Relaxed structures from a DFT study of Pd on Si's site next to interstitial H in Si (Fd-3m)

They can include metastable forms, forms that only their symmetry keeps from distorting, and reference structures, such as a clean host or a free molecule. Many lattices were held, and may come from another functional. Learned potentials proposed many of the starting structures, and made any amorphous part.

A supercell with the defect (1 H, 1 Pd and 215 Si atoms, charge -1), relaxed in r2SCAN:
217
Lattice="16.3327 0 0 0 0 16.3327 0 -16.3327 0" pbc="T T T"
Si 0.857 -15.66 0.649
Si 6.134 -15.651 0.679
Si 11.596 -15.677 0.67
Si 14.315 -12.983 0.654
Si 3.45 -12.897 0.678
Si 8.86 -12.938 0.677
Si 0.683 -10.217 0.674
Si 6.139 -10.197 0.68
Si 11.585 -10.227 0.675
Si 3.395 -7.48 0.681
Si 8.842 -7.506 0.68
Si 14.292 -7.487 0.678
Si 6.128 -4.768 0.682
Si 11.534 -4.802 0.68
Si 0.656 -4.736 0.691
Si 14.219 -2.132 0.686
Si 3.41 -2.029 0.697
Si 8.851 -2.048 0.678
H 16.121 -1.21 0.905
Si 15.698 -14.353 1.986
Si 4.782 -14.284 2.043
Si 10.227 -14.309 2.025
Si 2.053 -11.572 2.035
Si 7.499 -11.57 2.036
Si 12.954 -11.604 2.018
Si 10.216 -8.864 2.035
Si 15.656 -8.853 2.034
Si 4.764 -8.844 2.037
Si 2.032 -6.111 2.032
Si 7.487 -6.136 2.04
Si 12.923 -6.137 2.043
Si 4.77 -3.405 2.04
Si 10.203 -3.416 2.044
Si 7.493 -0.684 2.039
Si 12.919 -0.729 2.046
Si 15.584 -3.439 2.072
Si 2.118 -0.644 2.095
Si 8.859 -15.66 3.397
Si 14.307 -15.681 3.365
Si 0.691 -12.959 3.376
Si 6.141 -12.928 3.402
Si 11.582 -12.944 3.39
Si 3.405 -10.208 3.401
Si 8.855 -10.215 3.401
Si 14.299 -10.228 3.388
Si 0.68 -7.487 3.398
Si 6.122 -7.489 3.404
Si 11.571 -7.503 3.4
Si 3.4 -4.763 3.399
Si 8.844 -4.774 3.405
Si 14.283 -4.81 3.44
Si 11.553 -2.056 3.418
Si 0.674 -2.042 3.372
Si 6.133 -2.046 3.404
Si 3.464 -15.644 3.451
Si 12.95 -14.311 4.737
Si 15.666 -11.586 4.746
Si 2.032 -3.398 4.749
Si 2.056 -14.29 4.766
Si 7.5 -14.295 4.759
Si 4.771 -11.569 4.759
Si 10.22 -11.58 4.755
Si 7.49 -8.851 4.76
Si 12.938 -8.865 4.755
Si 2.045 -8.844 4.759
Si 15.651 -6.154 4.785
Si 4.76 -6.124 4.764
Si 10.211 -6.135 4.761
Si 7.486 -3.41 4.766
Si 12.924 -3.418 4.769
Si 4.8 -0.685 4.792
Si 10.2 -0.693 4.773
Si 15.66 -0.689 4.752
Si 0.684 -15.656 6.116
Si 6.149 -15.652 6.139
Si 11.579 -15.66 6.11
Si 3.408 -12.923 6.127
Si 8.857 -12.934 6.12
Si 14.297 -12.94 6.109
Si 0.684 -10.21 6.117
Si 6.128 -10.209 6.124
Si 11.574 -10.217 6.119
Si 3.401 -7.484 6.128
Si 8.847 -7.49 6.125
Si 14.291 -7.511 6.133
Si 0.681 -4.767 6.12
Si 6.119 -4.764 6.129
Si 11.565 -4.775 6.131
Si 3.4 -2.044 6.119
Si 8.838 -2.047 6.134
Si 14.293 -2.048 6.116
Si 4.773 -14.289 7.482
Si 10.22 -14.297 7.475
Si 15.658 -14.293 7.477
Si 2.048 -11.56 7.484
Si 7.493 -11.572 7.481
Si 12.939 -11.576 7.475
Si 10.211 -8.853 7.481
Si 15.655 -8.853 7.494
Si 4.766 -8.844 7.485
Si 2.04 -6.12 7.49
Si 7.484 -6.126 7.486
Si 12.931 -6.139 7.485
Si 4.755 -3.402 7.489
Si 10.203 -3.411 7.487
Si 15.653 -3.406 7.481
Si 2.044 -0.681 7.481
Si 7.488 -0.686 7.498
Si 12.935 -0.686 7.478
Si 3.408 -15.65 8.839
Si 8.852 -15.654 8.837
Si 14.294 -15.654 8.839
Si 0.684 -12.925 8.837
Si 6.129 -12.927 8.846
Si 11.576 -12.934 8.838
Si 8.85 -10.211 8.846
Si 14.295 -10.214 8.844
Si 11.567 -7.494 8.85
Si 14.29 -4.771 8.841
Si 0.678 -2.04 8.844
Si 11.568 -2.047 8.839
Si 3.403 -10.198 8.852
Si 0.678 -7.475 8.859
Si 6.122 -7.483 8.85
Si 3.395 -4.758 8.858
Si 8.84 -4.766 8.853
Si 6.114 -2.04 8.852
Si 2.05 -14.284 10.192
Si 7.497 -14.29 10.2
Si 12.933 -14.292 10.2
Si 4.768 -11.563 10.207
Si 10.216 -11.572 10.202
Si 15.655 -11.567 10.201
Si 12.934 -8.852 10.207
Si 2.041 -8.836 10.216
Si 7.487 -8.846 10.206
Si 4.758 -6.12 10.213
Si 10.206 -6.129 10.21
Si 15.651 -6.103 10.229
Si 2.034 -3.39 10.221
Si 7.474 -3.404 10.211
Si 12.928 -3.411 10.196
Si 4.759 -0.676 10.212
Si 10.199 -0.686 10.192
Si 15.653 -0.678 10.205
Si 11.549 -15.654 11.541
Si 0.687 -15.635 11.55
Si 6.136 -15.65 11.561
Si 3.407 -12.928 11.564
Si 8.852 -12.927 11.566
Si 14.3 -12.93 11.556
Si 0.683 -10.209 11.569
Si 6.123 -10.2 11.571
Si 11.574 -10.215 11.57
Si 3.391 -7.466 11.581
Si 8.843 -7.487 11.573
Si 14.291 -7.486 11.571
Si 6.111 -4.759 11.578
Si 11.568 -4.767 11.567
Si 0.661 -4.715 11.609
Si 3.391 -2.025 11.58
Si 8.843 -2.046 11.564
Si 14.274 -2.04 11.554
Si 4.784 -14.282 12.918
Si 10.212 -14.294 12.922
Si 15.637 -14.306 12.912
Si 2.039 -11.577 12.931
Si 7.494 -11.562 12.925
Si 12.938 -11.581 12.926
Si 4.755 -8.838 12.931
Si 10.215 -8.848 12.928
Si 15.655 -8.847 12.931
Si 2.027 -6.096 12.945
Si 7.477 -6.124 12.931
Si 12.937 -6.119 12.932
Si 4.747 -3.39 12.94
Si 10.203 -3.407 12.926
Si 2.03 -0.65 12.94
Si 7.489 -0.681 12.927
Si 12.899 -0.676 12.889
Si 15.639 -3.315 12.987
Si 14.353 -15.77 14.216
Si 8.854 -15.656 14.288
Si 3.428 -15.634 14.28
Si 0.684 -12.955 14.283
Si 11.603 -12.97 14.29
Si 6.137 -12.923 14.288
Si 3.402 -10.209 14.29
Si 8.859 -10.212 14.291
Si 14.298 -10.219 14.289
Si 0.674 -7.478 14.296
Si 6.109 -7.475 14.295
Si 11.574 -7.488 14.291
Si 8.845 -4.772 14.291
Si 3.355 -4.71 14.315
Si 14.283 -4.745 14.298
Si 11.569 -2.051 14.281
Si 6.126 -2.039 14.293
Si 0.597 -1.855 14.356
Si 12.994 -14.376 15.613
Si 7.495 -14.291 15.647
Si 2.113 -14.246 15.648
Si 10.23 -11.59 15.643
Si 15.663 -11.587 15.643
Si 4.792 -11.545 15.649
Si 12.938 -8.854 15.647
Si 2.04 -8.845 15.649
Si 7.485 -8.845 15.649
Si 7.487 -3.406 15.65
Si 10.215 -0.69 15.646
Si 10.188 -6.152 15.653
Si 4.739 -6.099 15.654
Si 15.648 -6.111 15.654
Si 12.873 -3.445 15.664
Si 1.967 -3.306 15.666
Si 4.769 -0.675 15.652
Pd 15.582 -0.597 15.836

A supercell with the defect (1 Pd and 215 Si atoms), relaxed in r2SCAN:
216
Lattice="16.3327 0 0 0 0 16.3327 0 -16.3327 0" pbc="T T T"
Si 0.676 -15.659 0.689
Si 6.135 -15.657 0.689
Si 11.554 -15.656 0.691
Si 3.403 -12.934 0.683
Si 8.847 -12.932 0.663
Si 14.282 -12.933 0.683
Si 0.678 -10.207 0.68
Si 6.126 -10.21 0.669
Si 11.563 -10.211 0.67
Si 3.402 -7.491 0.666
Si 8.844 -7.489 0.677
Si 14.286 -7.49 0.675
Si 0.675 -4.787 0.697
Si 6.122 -4.769 0.679
Si 11.567 -4.767 0.683
Si 3.403 -2.053 0.691
Si 8.845 -2.045 0.684
Si 14.281 -2.05 0.695
Si 4.771 -14.29 2.04
Si 10.197 -14.293 2.044
Si 15.648 -14.291 2.041
Si 2.044 -11.565 2.036
Si 7.496 -11.567 2.025
Si 12.921 -11.568 2.037
Si 4.769 -8.841 2.027
Si 10.209 -8.847 2.036
Si 15.651 -8.841 2.039
Si 2.043 -6.126 2.042
Si 7.487 -6.124 2.04
Si 12.932 -6.125 2.042
Si 10.209 -3.402 2.046
Si 15.65 -3.411 2.048
Si 2.043 -0.685 2.044
Si 12.92 -0.683 2.048
Si 4.768 -3.406 2.05
Si 7.494 -0.681 2.053
Si 3.405 -15.651 3.397
Si 8.85 -15.651 3.416
Si 14.285 -15.652 3.401
Si 0.679 -12.925 3.393
Si 6.141 -12.927 3.387
Si 11.563 -12.928 3.402
Si 3.407 -10.195 3.386
Si 8.849 -10.206 3.398
Si 14.282 -10.203 3.393
Si 0.677 -7.467 3.391
Si 6.124 -7.481 3.401
Si 11.568 -7.485 3.401
Si 3.403 -4.758 3.414
Si 8.845 -4.762 3.405
Si 14.287 -4.763 3.412
Si 0.679 -2.045 3.403
Si 6.126 -2.041 3.41
Si 11.564 -2.041 3.415
Si 2.046 -14.283 4.748
Si 4.786 -11.551 4.73
Si 15.65 -11.559 4.747
Si 2.051 -8.808 4.726
Si 7.488 -14.284 4.765
Si 12.931 -14.289 4.763
Si 10.209 -11.566 4.765
Si 7.491 -8.84 4.759
Si 12.931 -8.842 4.764
Si 4.768 -6.116 4.769
Si 10.21 -6.12 4.764
Si 15.654 -6.117 4.771
Si 2.039 -3.387 4.78
Si 7.49 -3.397 4.771
Si 12.931 -3.397 4.773
Si 4.763 -0.672 4.767
Si 10.213 -0.675 4.781
Si 15.648 -0.682 4.755
Si 0.677 -15.645 6.102
Si 6.122 -15.642 6.121
Si 11.584 -15.649 6.141
Si 3.42 -12.903 6.075
Si 8.85 -12.928 6.129
Si 14.296 -12.92 6.117
Si 6.131 -10.202 6.119
Si 11.572 -10.204 6.126
Si 0.67 -10.143 6.054
Si 3.405 -7.478 6.124
Si 8.849 -7.479 6.125
Si 14.287 -7.478 6.129
Si 0.681 -4.754 6.137
Si 6.124 -4.751 6.133
Si 11.566 -4.757 6.131
Si 3.401 -2.012 6.147
Si 8.843 -2.033 6.138
Si 14.297 -2.035 6.133
Si 2.073 -11.466 7.36
Si 4.754 -14.261 7.464
Si 10.213 -14.289 7.491
Si 15.685 -14.273 7.474
Si 7.489 -11.563 7.484
Si 12.937 -11.57 7.484
Si 4.775 -8.837 7.482
Si 10.21 -8.842 7.486
Si 15.656 -8.841 7.479
Si 2.045 -6.119 7.489
Si 7.491 -6.113 7.488
Si 12.93 -6.115 7.491
Si 4.756 -3.387 7.495
Si 10.214 -3.389 7.495
Si 15.659 -3.387 7.501
Si 7.473 -0.667 7.494
Si 12.963 -0.663 7.508
Si 2.021 -0.631 7.511
Si 0.822 -12.861 8.683
Si 6.121 -12.924 8.838
Si 3.407 -10.2 8.829
Si 8.85 -10.208 8.846
Si 14.327 -10.237 8.841
Si 0.682 -7.484 8.846
Si 6.132 -7.48 8.846
Si 11.577 -7.49 8.847
Si 8.846 -15.648 8.852
Si 14.346 -15.636 8.871
Si 3.338 -15.51 8.852
Si 11.581 -12.933 8.851
Si 3.401 -4.758 8.853
Si 14.293 -4.755 8.854
Si 8.843 -4.748 8.851
Si 0.683 -2.019 8.87
Si 6.083 -1.999 8.859
Si 11.584 -2.031 8.854
Pd 1.811 -14.322 10.203
Si 7.476 -14.289 10.205
Si 12.95 -14.292 10.21
Si 4.7 -11.627 10.196
Si 10.213 -11.572 10.205
Si 15.734 -11.627 10.176
Si 2.046 -8.85 10.199
Si 7.469 -8.866 10.205
Si 12.95 -8.865 10.202
Si 4.767 -6.123 10.207
Si 10.202 -6.129 10.211
Si 15.654 -6.124 10.208
Si 2.043 -3.396 10.215
Si 7.466 -3.379 10.21
Si 12.937 -3.396 10.22
Si 10.212 -0.676 10.21
Si 4.688 -0.607 10.213
Si 15.708 -0.644 10.264
Si 3.311 -13.043 11.514
Si 6.115 -15.652 11.571
Si 11.58 -15.653 11.569
Si 14.345 -12.958 11.56
Si 8.845 -12.934 11.563
Si 0.687 -10.221 11.556
Si 6.088 -10.244 11.551
Si 11.584 -10.221 11.565
Si 3.402 -7.489 11.563
Si 8.84 -7.503 11.564
Si 14.294 -7.492 11.566
Si 0.68 -4.764 11.572
Si 6.126 -4.764 11.57
Si 11.568 -4.767 11.569
Si 3.393 -2.034 11.583
Si 8.847 -2.04 11.569
Si 14.306 -2.031 11.579
Si 0.75 -15.72 11.756
Si 4.72 -14.32 12.919
Si 10.211 -14.293 12.924
Si 2.015 -11.621 12.906
Si 7.469 -11.581 12.916
Si 12.961 -11.587 12.911
Si 4.756 -8.864 12.917
Si 10.21 -8.859 12.921
Si 15.656 -8.858 12.92
Si 2.043 -6.128 12.926
Si 7.487 -6.134 12.925
Si 12.926 -6.135 12.927
Si 4.766 -3.401 12.927
Si 10.204 -3.408 12.93
Si 15.65 -3.412 12.94
Si 7.482 -0.682 12.928
Si 12.93 -0.685 12.938
Si 15.646 -14.328 12.978
Si 2.043 -0.778 13.05
Si 3.403 -15.678 14.326
Si 8.847 -15.655 14.285
Si 14.268 -15.665 14.326
Si 0.667 -12.945 14.311
Si 6.101 -12.941 14.274
Si 11.582 -12.936 14.279
Si 3.398 -10.24 14.267
Si 8.839 -10.218 14.276
Si 14.295 -10.216 14.286
Si 0.68 -7.494 14.282
Si 6.122 -7.498 14.281
Si 11.563 -7.495 14.287
Si 3.402 -4.767 14.289
Si 8.844 -4.772 14.291
Si 14.284 -4.775 14.291
Si 6.126 -2.045 14.294
Si 11.564 -2.048 14.292
Si 0.666 -2.109 14.365
Si 7.477 -14.299 15.639
Si 4.759 -11.577 15.645
Si 10.211 -11.574 15.632
Si 2.037 -8.863 15.635
Si 7.488 -8.852 15.641
Si 12.929 -8.853 15.644
Si 4.766 -6.13 15.641
Si 15.652 -6.134 15.648
Si 2.041 -14.299 15.665
Si 12.913 -14.297 15.669
Si 15.647 -11.57 15.661
Si 10.208 -6.129 15.651
Si 2.045 -3.444 15.691
Si 7.486 -3.408 15.653
Si 12.928 -3.408 15.653
Si 4.777 -0.692 15.674
Si 10.203 -0.684 15.652
Si 15.644 -0.693 15.672
